Relaxed structures from a DFT study of a neutral Be atom on Ga's site in clean GaN(10-10)

They can include metastable forms and reference structures, such as a clean host or a free molecule. Learned potentials proposed many of the starting structures, and made any amorphous part.

A slab (BeGa79H16N80, net moment 1 μB), relaxed in r2SCAN+rVV10 with the first 48 atoms held:
176
Lattice="12.7076 0 0 0 10.3482 0 0 0 25" pbc="T T F"
H 0 4.658 6
H 3.177 4.658 6
H 6.354 4.658 6
H 9.531 4.658 6
H 0 9.832 6
H 3.177 9.832 6
H 6.354 9.832 6
H 9.531 9.832 6
H 0 2.281 6.529
H 3.177 2.281 6.529
H 6.354 2.281 6.529
H 9.531 2.281 6.529
H 0 7.455 6.529
H 3.177 7.455 6.529
H 6.354 7.455 6.529
H 9.531 7.455 6.529
Ga 0 0 7.483
Ga 3.177 0 7.483
Ga 6.354 0 7.483
Ga 9.531 0 7.483
N 0 1.949 7.483
N 3.177 1.949 7.483
N 6.354 1.949 7.483
N 9.531 1.949 7.483
Ga 0 5.174 7.483
Ga 3.177 5.174 7.483
Ga 6.354 5.174 7.483
Ga 9.531 5.174 7.483
N 0 7.123 7.483
N 3.177 7.123 7.483
N 6.354 7.123 7.483
N 9.531 7.123 7.483
Ga 1.589 2.587 8.4
Ga 4.765 2.587 8.4
Ga 7.942 2.587 8.4
Ga 11.119 2.587 8.4
N 1.589 4.536 8.4
N 4.765 4.536 8.4
N 7.942 4.536 8.4
N 11.119 4.536 8.4
Ga 1.589 7.761 8.4
Ga 4.765 7.761 8.4
Ga 7.942 7.761 8.4
Ga 11.119 7.761 8.4
N 1.589 9.71 8.4
N 4.765 9.71 8.4
N 7.942 9.71 8.4
N 11.119 9.71 8.4
N 1.586 1.931 10.217
N 4.765 1.931 10.217
N 7.945 1.931 10.217
N 11.119 1.931 10.219
Ga 1.587 5.148 10.229
Ga 4.765 5.148 10.229
Ga 7.944 5.148 10.229
Ga 11.119 5.148 10.23
N 1.587 7.105 10.218
N 4.765 7.105 10.217
N 7.944 7.105 10.218
N 11.119 7.105 10.218
Ga 1.587 10.322 10.23
Ga 4.765 10.322 10.229
Ga 7.944 10.322 10.23
Ga 11.119 10.322 10.23
Ga -0.001 2.571 11.149
Ga 3.175 2.571 11.143
Ga 6.356 2.571 11.143
Ga 9.531 2.571 11.149
Ga -0.001 7.746 11.147
Ga 3.176 7.746 11.144
Ga 6.355 7.746 11.144
Ga 9.531 7.746 11.147
N -0.001 4.518 11.159
N 3.176 4.518 11.153
N 6.355 4.518 11.153
N 9.531 4.518 11.159
N 0 9.693 11.159
N 3.176 9.692 11.155
N 6.355 9.692 11.155
N 9.531 9.693 11.159
N -0.001 1.93 12.984
N 3.174 1.929 12.974
N 6.357 1.929 12.974
N 9.531 1.93 12.984
Ga 3.174 5.153 12.983
Ga 6.357 5.153 12.983
Ga 9.533 5.152 12.992
Ga 12.705 5.152 12.992
N -0.001 7.103 12.982
N 3.175 7.103 12.978
N 6.356 7.103 12.978
N 9.532 7.103 12.982
Ga 0 10.327 12.993
Ga 3.176 10.327 12.988
Ga 6.355 10.327 12.988
Ga 9.531 10.327 12.993
Ga 1.591 2.569 13.897
Ga 4.765 2.57 13.88
Ga 7.94 2.569 13.897
Ga 11.119 2.572 13.9
N 1.589 4.518 13.904
N 4.765 4.518 13.891
N 7.942 4.518 13.904
N 11.119 4.519 13.913
Ga 1.588 7.749 13.891
Ga 4.765 7.748 13.884
Ga 7.943 7.749 13.891
Ga 11.119 7.747 13.896
N 1.589 9.694 13.906
N 4.765 9.691 13.898
N 7.942 9.694 13.906
N 11.119 9.694 13.909
N 1.594 1.927 15.739
N 4.765 1.922 15.708
N 7.937 1.927 15.739
N 11.119 1.93 15.746
Ga 1.58 5.145 15.747
Ga 4.765 5.147 15.729
Ga 7.951 5.145 15.747
N 1.589 7.101 15.735
N 4.765 7.101 15.728
N 7.942 7.1 15.735
N 11.119 7.1 15.739
Ga 4.765 10.316 15.747
Ga 11.119 5.143 15.765
Ga 1.591 10.319 15.759
Ga 7.94 10.319 15.759
Ga 11.119 10.32 15.759
Ga 0.007 2.586 16.62
Ga 3.197 2.566 16.623
Ga 6.334 2.566 16.623
Ga 9.523 2.586 16.62
N 3.183 4.517 16.633
N 6.348 4.517 16.633
Ga 0.001 7.762 16.615
Ga 3.178 7.768 16.604
Ga 6.352 7.768 16.604
Ga 9.53 7.762 16.615
N 0.004 4.526 16.667
N 9.527 4.526 16.667
N 0.001 9.699 16.659
N 3.181 9.7 16.66
N 6.35 9.7 16.66
N 9.53 9.699 16.659
N 0.025 1.917 18.516
N 3.29 1.944 18.508
N 6.241 1.945 18.508
N 9.506 1.917 18.516
Ga 3.135 5.122 18.527
Ga 6.396 5.122 18.527
N 0.007 7.082 18.513
N 3.18 7.061 18.504
N 6.351 7.061 18.504
N 9.524 7.082 18.513
Ga 3.203 0.006 18.594
Ga 6.328 0.006 18.594
Ga 0.005 5.129 18.602
Ga 9.526 5.129 18.602
Ga 0.006 10.319 18.587
Ga 9.525 10.319 18.587
Be 4.765 2.622 18.924
Ga 1.666 2.703 19.124
Ga 7.865 2.704 19.124
Ga 11.119 2.718 19.142
N 4.765 4.293 19.072
Ga 1.599 7.915 19.133
Ga 4.765 7.904 19.114
Ga 7.932 7.915 19.132
Ga 11.119 7.904 19.138
N 1.599 4.503 19.394
N 7.932 4.503 19.394
N 11.119 4.513 19.391
N 1.605 9.707 19.372
N 4.765 9.676 19.393
N 7.926 9.707 19.372
N 11.119 9.698 19.38

A slab (BeGa79H16N80, net moment 1 μB), relaxed in r2SCAN+rVV10 with the first 48 atoms held:
176
Lattice="12.7076 0 0 0 10.3482 0 0 0 25" pbc="T T F"
H 0 4.658 6
H 3.177 4.658 6
H 6.354 4.658 6
H 9.531 4.658 6
H 0 9.832 6
H 3.177 9.832 6
H 6.354 9.832 6
H 9.531 9.832 6
H 0 2.281 6.529
H 3.177 2.281 6.529
H 6.354 2.281 6.529
H 9.531 2.281 6.529
H 0 7.455 6.529
H 3.177 7.455 6.529
H 6.354 7.455 6.529
H 9.531 7.455 6.529
Ga 0 0 7.483
Ga 3.177 0 7.483
Ga 6.354 0 7.483
Ga 9.531 0 7.483
N 0 1.949 7.483
N 3.177 1.949 7.483
N 6.354 1.949 7.483
N 9.531 1.949 7.483
Ga 0 5.174 7.483
Ga 3.177 5.174 7.483
Ga 6.354 5.174 7.483
Ga 9.531 5.174 7.483
N 0 7.123 7.483
N 3.177 7.123 7.483
N 6.354 7.123 7.483
N 9.531 7.123 7.483
Ga 1.589 2.587 8.4
Ga 4.765 2.587 8.4
Ga 7.942 2.587 8.4
Ga 11.119 2.587 8.4
N 1.589 4.536 8.4
N 4.765 4.536 8.4
N 7.942 4.536 8.4
N 11.119 4.536 8.4
Ga 1.589 7.761 8.4
Ga 4.765 7.761 8.4
Ga 7.942 7.761 8.4
Ga 11.119 7.761 8.4
N 1.589 9.71 8.4
N 4.765 9.71 8.4
N 7.942 9.71 8.4
N 11.119 9.71 8.4
N 1.588 1.93 10.217
N 4.765 1.931 10.217
N 7.942 1.931 10.217
N 11.12 1.93 10.217
Ga 1.588 5.147 10.23
Ga 4.765 5.148 10.229
Ga 7.942 5.148 10.229
Ga 11.12 5.148 10.229
N 1.588 7.105 10.217
N 4.765 7.105 10.217
N 7.942 7.105 10.217
N 11.12 7.105 10.217
Ga 1.588 10.322 10.231
Ga 4.764 10.322 10.23
Ga 7.942 10.322 10.229
Ga 11.122 10.322 10.231
Ga 0 2.57 11.146
Ga 3.176 2.571 11.145
Ga 6.353 2.571 11.143
Ga 9.531 2.572 11.143
Ga 0 7.746 11.147
Ga 3.176 7.745 11.144
Ga 6.353 7.746 11.144
Ga 9.532 7.745 11.144
N -0.001 4.518 11.157
N 3.176 4.518 11.155
N 6.354 4.519 11.156
N 9.531 4.519 11.156
N 0.002 9.693 11.164
N 3.176 9.692 11.159
N 6.354 9.693 11.157
N 9.531 9.692 11.155
N -0.001 1.928 12.979
N 3.175 1.928 12.977
N 6.354 1.93 12.977
N 9.531 1.93 12.976
Ga 0 5.152 12.991
Ga 3.174 5.15 12.988
Ga 6.352 5.152 12.988
Ga 9.533 5.152 12.988
N -0.001 7.104 12.98
N 3.174 7.102 12.977
N 6.354 7.104 12.979
N 9.533 7.104 12.978
Ga 0.006 10.326 13.002
Ga 3.175 10.326 12.993
Ga 6.351 10.328 12.99
Ga 9.534 10.328 12.986
Ga 1.588 2.569 13.894
Ga 4.763 2.573 13.887
Ga 7.943 2.574 13.885
Ga 11.119 2.573 13.891
N 1.587 4.516 13.903
N 4.764 4.519 13.901
N 7.942 4.52 13.902
N 11.118 4.52 13.906
Ga 1.587 7.747 13.892
Ga 4.762 7.746 13.886
Ga 7.944 7.747 13.884
Ga 11.12 7.748 13.893
N 1.596 9.693 13.925
N 4.765 9.692 13.906
N 7.943 9.693 13.901
N 11.117 9.693 13.907
N 1.581 1.921 15.73
N 4.768 1.926 15.724
N 7.942 1.93 15.729
N 11.115 1.929 15.731
N 1.586 7.096 15.729
N 4.757 7.097 15.73
N 7.948 7.101 15.729
N 11.118 7.101 15.735
Ga 7.954 10.324 15.742
Ga 1.589 5.137 15.756
Ga 4.752 5.137 15.752
Ga 7.945 5.143 15.75
Ga 11.121 5.145 15.758
Ga 1.6 10.316 15.792
Ga 4.746 10.321 15.757
Ga 11.122 10.321 15.758
Ga 3.171 2.555 16.622
Ga 6.351 2.598 16.593
Ga 9.531 2.59 16.61
Ga 12.705 2.591 16.61
Ga 6.354 7.75 16.581
Ga 0.002 7.758 16.614
Ga 3.164 7.779 16.596
Ga 9.534 7.768 16.608
N 6.354 9.689 16.631
N 3.173 4.503 16.652
N 6.352 4.533 16.65
N 9.529 4.527 16.66
N 12.706 4.529 16.661
N 3.2 9.708 16.715
N 9.528 9.705 16.665
N 12.702 9.692 16.653
Be 3.093 0.022 18.504
N 3.166 1.793 18.474
N 6.356 1.92 18.489
N 9.524 1.916 18.51
N 12.688 1.91 18.491
N 3.148 7.048 18.487
N 0.024 7.092 18.515
N 6.338 7.087 18.503
N 9.529 7.095 18.506
Ga 6.37 10.344 18.502
Ga 0.018 5.135 18.603
Ga 3.156 5.104 18.583
Ga 6.335 5.121 18.583
Ga 9.53 5.146 18.586
Ga 0.035 10.32 18.587
Ga 9.534 10.318 18.598
Ga 4.718 7.872 19.034
Ga 1.611 2.657 19.118
Ga 4.714 2.679 19.091
Ga 7.937 2.743 19.134
Ga 11.12 2.74 19.137
Ga 7.936 7.907 19.126
Ga 11.135 7.903 19.136
Ga 1.612 7.991 19.105
N 4.624 9.736 19.05
N 1.707 9.779 19.25
N 1.588 4.456 19.381
N 4.752 4.475 19.362
N 7.935 4.535 19.384
N 11.117 4.533 19.387
N 7.908 9.702 19.381
N 11.133 9.697 19.383

A slab (BeGa79H16N80, net moment 1 μB), relaxed in r2SCAN+rVV10 with the first 48 atoms held:
176
Lattice="12.7076 0 0 0 10.3482 0 0 0 25" pbc="T T F"
H 0 4.658 6
H 3.177 4.658 6
H 6.354 4.658 6
H 9.531 4.658 6
H 0 9.832 6
H 3.177 9.832 6
H 6.354 9.832 6
H 9.531 9.832 6
H 0 2.281 6.529
H 3.177 2.281 6.529
H 6.354 2.281 6.529
H 9.531 2.281 6.529
H 0 7.455 6.529
H 3.177 7.455 6.529
H 6.354 7.455 6.529
H 9.531 7.455 6.529
Ga 0 0 7.483
Ga 3.177 0 7.483
Ga 6.354 0 7.483
Ga 9.531 0 7.483
N 0 1.949 7.483
N 3.177 1.949 7.483
N 6.354 1.949 7.483
N 9.531 1.949 7.483
Ga 0 5.174 7.483
Ga 3.177 5.174 7.483
Ga 6.354 5.174 7.483
Ga 9.531 5.174 7.483
N 0 7.123 7.483
N 3.177 7.123 7.483
N 6.354 7.123 7.483
N 9.531 7.123 7.483
Ga 1.589 2.587 8.4
Ga 4.765 2.587 8.4
Ga 7.942 2.587 8.4
Ga 11.119 2.587 8.4
N 1.589 4.536 8.4
N 4.765 4.536 8.4
N 7.942 4.536 8.4
N 11.119 4.536 8.4
Ga 1.589 7.761 8.4
Ga 4.765 7.761 8.4
Ga 7.942 7.761 8.4
Ga 11.119 7.761 8.4
N 1.589 9.71 8.4
N 4.765 9.71 8.4
N 7.942 9.71 8.4
N 11.119 9.71 8.4
N 1.589 1.931 10.216
N 4.765 1.931 10.216
N 7.938 1.933 10.219
N 11.123 1.933 10.219
Ga 1.589 5.148 10.23
Ga 4.765 5.148 10.23
Ga 7.94 5.148 10.23
Ga 11.121 5.148 10.23
N 1.588 7.104 10.216
N 4.765 7.104 10.216
N 7.941 7.104 10.217
N 11.12 7.104 10.217
Ga 1.589 10.323 10.229
Ga 4.764 10.323 10.229
Ga 7.94 10.323 10.229
Ga 11.121 10.323 10.229
Ga 3.177 2.569 11.148
Ga 9.531 2.571 11.141
Ga 0.002 7.747 11.145
Ga 3.177 7.745 11.144
Ga 6.352 7.747 11.144
Ga 9.531 7.747 11.141
Ga 0.007 2.569 11.154
Ga 6.347 2.569 11.153
N 0.002 4.518 11.159
N 3.177 4.518 11.156
N 6.352 4.518 11.159
N 9.531 4.518 11.154
N 0.001 9.693 11.157
N 3.177 9.69 11.154
N 6.353 9.693 11.157
N 9.531 9.693 11.152
N 0.015 1.932 12.989
N 3.177 1.924 12.97
N 6.339 1.932 12.989
N 9.531 1.931 12.974
Ga 0.005 5.152 12.992
Ga 3.177 5.152 12.988
Ga 6.349 5.152 12.991
Ga 9.531 5.154 12.984
N 0.002 7.103 12.978
N 3.177 7.104 12.977
N 6.352 7.103 12.978
N 9.531 7.103 12.975
Ga 0.007 10.329 12.991
Ga 3.177 10.324 12.987
Ga 6.347 10.329 12.991
Ga 9.531 10.328 12.984
Ga 1.615 2.559 13.929
Ga 4.738 2.559 13.929
Ga 7.937 2.57 13.881
Ga 11.125 2.57 13.881
N 1.594 4.513 13.903
N 4.761 4.513 13.902
N 7.941 4.518 13.899
N 11.12 4.519 13.899
Ga 1.59 7.747 13.893
Ga 4.763 7.747 13.892
Ga 7.941 7.749 13.881
Ga 11.12 7.749 13.882
N 1.59 9.694 13.91
N 4.763 9.694 13.909
N 7.942 9.693 13.896
N 11.119 9.693 13.896
N 7.934 1.928 15.721
N 11.128 1.928 15.722
Ga 7.946 5.147 15.742
Ga 11.117 5.147 15.743
N 1.59 7.071 15.727
N 4.763 7.071 15.727
N 7.941 7.103 15.726
N 11.12 7.103 15.726
Ga 7.937 10.32 15.742
Ga 11.124 10.32 15.743
Ga 1.613 0.019 15.755
Ga 4.74 0.019 15.755
N 1.69 1.969 15.776
N 4.663 1.968 15.776
Ga 1.606 5.104 15.76
Ga 4.746 5.104 15.758
Be 3.176 2.556 16.548
Ga 0.043 2.57 16.566
Ga 6.311 2.568 16.564
Ga 9.531 2.586 16.589
N 3.178 4.384 16.636
N 6.358 4.516 16.641
N 9.53 4.525 16.65
N 12.703 4.516 16.644
Ga 0.01 7.768 16.586
Ga 3.176 7.756 16.577
Ga 6.343 7.768 16.584
Ga 9.531 7.768 16.595
N 0.011 9.704 16.638
N 3.176 9.67 16.637
N 6.342 9.704 16.637
N 9.531 9.704 16.647
N 3.174 1.902 18.346
N 6.364 1.903 18.47
N 9.53 1.913 18.488
N 12.698 1.903 18.471
Ga 3.169 5.142 18.511
Ga 6.382 5.149 18.542
Ga 12.682 5.147 18.548
N 0 7.086 18.49
N 3.176 7.075 18.482
N 6.353 7.087 18.489
N 9.53 7.083 18.493
Ga 3.175 10.324 18.53
Ga 9.531 5.14 18.573
Ga -0.001 10.309 18.564
Ga 6.354 10.308 18.562
Ga 9.531 10.316 18.572
Ga 1.62 2.686 18.991
Ga 4.731 2.678 18.983
Ga 7.936 2.728 19.108
Ga 11.125 2.728 19.109
Ga 1.591 7.915 19.108
Ga 4.76 7.916 19.106
Ga 7.943 7.908 19.122
Ga 11.118 7.908 19.122
N 1.587 4.495 19.286
N 4.764 4.493 19.266
N 7.941 4.521 19.38
N 11.118 4.521 19.382
N 1.595 9.703 19.362
N 4.758 9.704 19.36
N 7.941 9.698 19.374
N 11.119 9.698 19.374

A slab (BeGa79H16N80, net moment 1 μB), relaxed in r2SCAN+rVV10 with the first 48 atoms held:
176
Lattice="12.7076 0 0 0 10.3482 0 0 0 25" pbc="T T F"
H 0 4.658 6
H 3.177 4.658 6
H 6.354 4.658 6
H 9.531 4.658 6
H 0 9.832 6
H 3.177 9.832 6
H 6.354 9.832 6
H 9.531 9.832 6
H 0 2.281 6.529
H 3.177 2.281 6.529
H 6.354 2.281 6.529
H 9.531 2.281 6.529
H 0 7.455 6.529
H 3.177 7.455 6.529
H 6.354 7.455 6.529
H 9.531 7.455 6.529
Ga 0 0 7.483
Ga 3.177 0 7.483
Ga 6.354 0 7.483
Ga 9.531 0 7.483
N 0 1.949 7.483
N 3.177 1.949 7.483
N 6.354 1.949 7.483
N 9.531 1.949 7.483
Ga 0 5.174 7.483
Ga 3.177 5.174 7.483
Ga 6.354 5.174 7.483
Ga 9.531 5.174 7.483
N 0 7.123 7.483
N 3.177 7.123 7.483
N 6.354 7.123 7.483
N 9.531 7.123 7.483
Ga 1.589 2.587 8.4
Ga 4.765 2.587 8.4
Ga 7.942 2.587 8.4
Ga 11.119 2.587 8.4
N 1.589 4.536 8.4
N 4.765 4.536 8.4
N 7.942 4.536 8.4
N 11.119 4.536 8.4
Ga 1.589 7.761 8.4
Ga 4.765 7.761 8.4
Ga 7.942 7.761 8.4
Ga 11.119 7.761 8.4
N 1.589 9.71 8.4
N 4.765 9.71 8.4
N 7.942 9.71 8.4
N 11.119 9.71 8.4
N 1.59 1.93 10.216
N 4.765 1.929 10.215
N 7.94 1.93 10.216
N 11.119 1.93 10.216
Ga 1.592 5.148 10.229
Ga 4.765 5.147 10.229
Ga 7.939 5.148 10.229
Ga 11.119 5.148 10.227
N 1.591 7.106 10.217
N 4.765 7.104 10.215
N 7.94 7.106 10.217
N 11.119 7.105 10.215
Ga 1.597 10.322 10.236
Ga 4.765 10.321 10.236
Ga 7.934 10.322 10.236
Ga 11.119 10.323 10.229
Ga 0.002 2.571 11.139
Ga 3.18 2.568 11.147
Ga 6.351 2.568 11.147
Ga 9.529 2.571 11.139
Ga 0.002 7.746 11.139
Ga 3.181 7.746 11.147
Ga 6.35 7.746 11.147
Ga 9.529 7.746 11.139
N 0 4.518 11.151
N 3.178 4.517 11.154
N 6.353 4.517 11.154
N 9.53 4.518 11.151
N 0.002 9.692 11.154
N 3.184 9.693 11.175
N 6.347 9.693 11.175
N 9.529 9.692 11.154
N 0 1.931 12.973
N 3.175 1.925 12.974
N 6.356 1.925 12.974
N 9.531 1.931 12.973
Ga 3.188 5.148 12.988
Ga 6.343 5.148 12.988
Ga 0.002 5.152 12.981
Ga 9.529 5.152 12.981
N 0 7.103 12.971
N 3.186 7.103 12.978
N 6.345 7.103 12.978
N 9.531 7.103 12.971
Ga 0.005 10.33 12.985
Ga 3.207 10.323 13.029
Ga 6.324 10.323 13.029
Ga 9.526 10.33 12.985
Ga 4.765 2.528 13.914
Ga 1.593 2.573 13.878
Ga 7.938 2.573 13.878
Ga 11.119 2.575 13.878
N 1.589 4.52 13.895
N 4.765 4.491 13.898
N 7.941 4.52 13.895
N 11.119 4.52 13.895
Ga 1.592 7.743 13.875
Ga 7.938 7.743 13.875
Ga 11.119 7.749 13.874
Ga 4.765 7.787 13.898
N 1.59 9.687 13.897
N 7.941 9.687 13.897
N 11.119 9.695 13.892
N 4.765 9.722 14.008
N 4.765 1.809 15.72
N 1.586 1.926 15.72
N 7.945 1.926 15.72
N 11.119 1.931 15.722
Ga 1.598 5.143 15.741
Ga 4.765 5.131 15.734
Ga 7.933 5.143 15.741
Ga 11.119 5.148 15.739
N 1.598 7.105 15.722
N 4.765 7.074 15.714
N 7.933 7.105 15.722
N 11.119 7.106 15.718
Ga 1.627 10.322 15.738
Be 4.765 10.344 15.741
Ga 7.904 10.323 15.738
Ga 11.119 10.325 15.734
Ga 3.201 7.804 16.548
Ga 6.33 7.804 16.548
Ga 3.21 2.549 16.559
Ga 6.32 2.549 16.559
Ga 0.004 2.594 16.586
Ga 9.527 2.594 16.586
N 0.002 4.531 16.643
N 3.181 4.498 16.635
N 6.35 4.498 16.635
N 9.529 4.531 16.643
Ga 0.004 7.767 16.58
Ga 9.526 7.767 16.579
N 0.013 9.705 16.632
N 3.285 9.738 16.564
N 6.245 9.738 16.564
N 9.518 9.705 16.632
N -0.001 1.915 18.486
N 3.179 1.918 18.486
N 6.352 1.918 18.485
N 9.531 1.915 18.486
Ga 3.173 5.127 18.54
Ga 6.358 5.127 18.54
N 3.17 7.078 18.458
N 6.361 7.078 18.458
N 9.534 7.086 18.482
N 12.704 7.086 18.482
Ga 3.17 10.335 18.47
Ga 6.361 10.335 18.471
Ga 9.536 10.322 18.547
Ga 12.703 10.322 18.547
Ga -0.001 5.14 18.566
Ga 9.532 5.14 18.566
Ga 1.59 2.737 19.108
Ga 4.766 2.747 19.103
Ga 7.941 2.737 19.108
Ga 11.119 2.736 19.119
Ga 4.766 7.843 19.064
Ga 1.59 7.899 19.085
Ga 7.942 7.9 19.085
Ga 11.119 7.908 19.111
N 4.766 9.671 19.246
N 1.607 9.699 19.309
N 7.924 9.699 19.31
N 1.59 4.528 19.368
N 4.766 4.539 19.364
N 7.941 4.528 19.369
N 11.119 4.527 19.374
N 11.119 9.701 19.364

A slab (BeGa79H16N80, net moment 1 μB), relaxed in r2SCAN+rVV10 with the first 48 atoms held:
176
Lattice="12.7076 0 0 0 10.3482 0 0 0 25" pbc="T T F"
H 0 4.658 6
H 3.177 4.658 6
H 6.354 4.658 6
H 9.531 4.658 6
H 0 9.832 6
H 3.177 9.832 6
H 6.354 9.832 6
H 9.531 9.832 6
H 0 2.281 6.529
H 3.177 2.281 6.529
H 6.354 2.281 6.529
H 9.531 2.281 6.529
H 0 7.455 6.529
H 3.177 7.455 6.529
H 6.354 7.455 6.529
H 9.531 7.455 6.529
Ga 0 0 7.483
Ga 3.177 0 7.483
Ga 6.354 0 7.483
Ga 9.531 0 7.483
N 0 1.949 7.483
N 3.177 1.949 7.483
N 6.354 1.949 7.483
N 9.531 1.949 7.483
Ga 0 5.174 7.483
Ga 3.177 5.174 7.483
Ga 6.354 5.174 7.483
Ga 9.531 5.174 7.483
N 0 7.123 7.483
N 3.177 7.123 7.483
N 6.354 7.123 7.483
N 9.531 7.123 7.483
Ga 1.589 2.587 8.4
Ga 4.765 2.587 8.4
Ga 7.942 2.587 8.4
Ga 11.119 2.587 8.4
N 1.589 4.536 8.4
N 4.765 4.536 8.4
N 7.942 4.536 8.4
N 11.119 4.536 8.4
Ga 1.589 7.761 8.4
Ga 4.765 7.761 8.4
Ga 7.942 7.761 8.4
Ga 11.119 7.761 8.4
N 1.589 9.71 8.4
N 4.765 9.71 8.4
N 7.942 9.71 8.4
N 11.119 9.71 8.4
N 1.586 1.925 10.208
N 4.767 1.925 10.208
N 7.943 1.931 10.213
N 11.118 1.931 10.213
Ga 1.599 5.146 10.231
Ga 4.754 5.146 10.231
Ga 7.939 5.148 10.227
Ga 11.122 5.148 10.227
N 1.597 7.105 10.215
N 4.756 7.105 10.214
N 7.942 7.103 10.213
N 11.119 7.103 10.213
Ga 7.936 10.325 10.23
Ga 11.125 10.325 10.23
Ga 1.618 10.317 10.262
Ga 4.735 10.317 10.262
Ga 0.006 2.569 11.134
Ga 6.347 2.569 11.134
Ga 9.53 2.572 11.136
N 0.002 4.518 11.147
N 3.177 4.487 11.149
N 6.351 4.518 11.147
N 9.53 4.518 11.148
Ga 0.006 7.742 11.134
Ga 6.347 7.742 11.133
Ga 9.53 7.746 11.134
N 0.002 9.686 11.142
N 6.352 9.686 11.141
N 9.53 9.692 11.145
Ga 3.177 2.522 11.168
Ga 3.177 7.79 11.157
N 3.177 9.725 11.246
N 3.176 1.805 12.961
N -0.001 1.925 12.963
N 6.353 1.925 12.963
N 9.53 1.93 12.968
Ga 3.176 5.141 12.971
Ga 0.013 5.151 12.978
Ga 6.339 5.151 12.978
Ga 9.53 5.154 12.975
N 0.012 7.105 12.968
N 3.176 7.076 12.958
N 6.341 7.105 12.968
N 9.53 7.106 12.967
Ga 0.056 10.323 12.975
Be 3.174 10.343 12.982
Ga 6.297 10.323 12.974
Ga 9.53 10.328 12.974
Ga 1.624 2.527 13.843
Ga 4.728 2.527 13.842
Ga 1.616 7.794 13.845
Ga 4.736 7.793 13.845
N 1.692 9.73 13.821
N 4.662 9.729 13.82
Ga 7.934 2.572 13.863
Ga 11.126 2.572 13.863
N 1.593 4.489 13.882
N 4.759 4.489 13.882
N 7.939 4.52 13.885
N 11.121 4.52 13.885
Ga 7.932 7.749 13.861
Ga 11.128 7.75 13.862
N 7.924 9.696 13.876
N 11.136 9.696 13.875
N 1.59 1.924 15.709
N 4.762 1.925 15.709
N 7.94 1.929 15.711
N 11.119 1.929 15.711
Ga 1.59 5.143 15.712
Ga 4.761 5.142 15.712
Ga 7.94 5.146 15.727
Ga 11.12 5.146 15.727
N 1.59 7.103 15.692
N 4.761 7.103 15.692
N 7.941 7.102 15.708
N 11.119 7.102 15.708
Ga 1.611 10.319 15.67
Ga 4.739 10.32 15.669
Ga 7.935 10.323 15.716
Ga 11.125 10.323 15.716
Ga 0.006 2.591 16.567
Ga 3.175 2.591 16.568
Ga 6.346 2.591 16.566
Ga 9.53 2.592 16.574
N 0.002 4.528 16.63
N 3.176 4.528 16.632
N 6.349 4.528 16.63
N 9.53 4.528 16.633
Ga 0.007 7.763 16.561
Ga 3.175 7.754 16.564
Ga 6.345 7.761 16.56
Ga 9.53 7.764 16.569
N 0.016 9.701 16.606
N 3.176 9.693 16.624
N 6.335 9.701 16.605
N 9.529 9.702 16.619
N 0 1.913 18.471
N 3.176 1.914 18.475
N 6.351 1.914 18.471
N 9.529 1.913 18.475
Ga 0 5.137 18.55
Ga 6.351 5.137 18.549
N -0.001 7.083 18.466
N 3.175 7.082 18.469
N 6.352 7.084 18.465
N 9.53 7.084 18.472
Ga 0.001 10.319 18.527
Ga 3.174 10.323 18.536
Ga 6.349 10.321 18.526
Ga 9.53 10.319 18.538
Ga 3.175 5.135 18.55
Ga 9.53 5.137 18.554
Ga 1.586 2.734 19.103
Ga 4.764 2.735 19.102
Ga 7.94 2.732 19.103
Ga 11.119 2.731 19.103
Ga 1.586 7.895 19.091
Ga 4.764 7.894 19.089
Ga 7.94 7.9 19.091
Ga 11.119 7.901 19.093
N 1.588 9.693 19.332
N 4.763 9.693 19.327
N 7.936 9.696 19.328
N 11.122 9.696 19.332
N 1.587 4.524 19.361
N 4.764 4.525 19.361
N 7.939 4.523 19.358
N 11.119 4.522 19.358
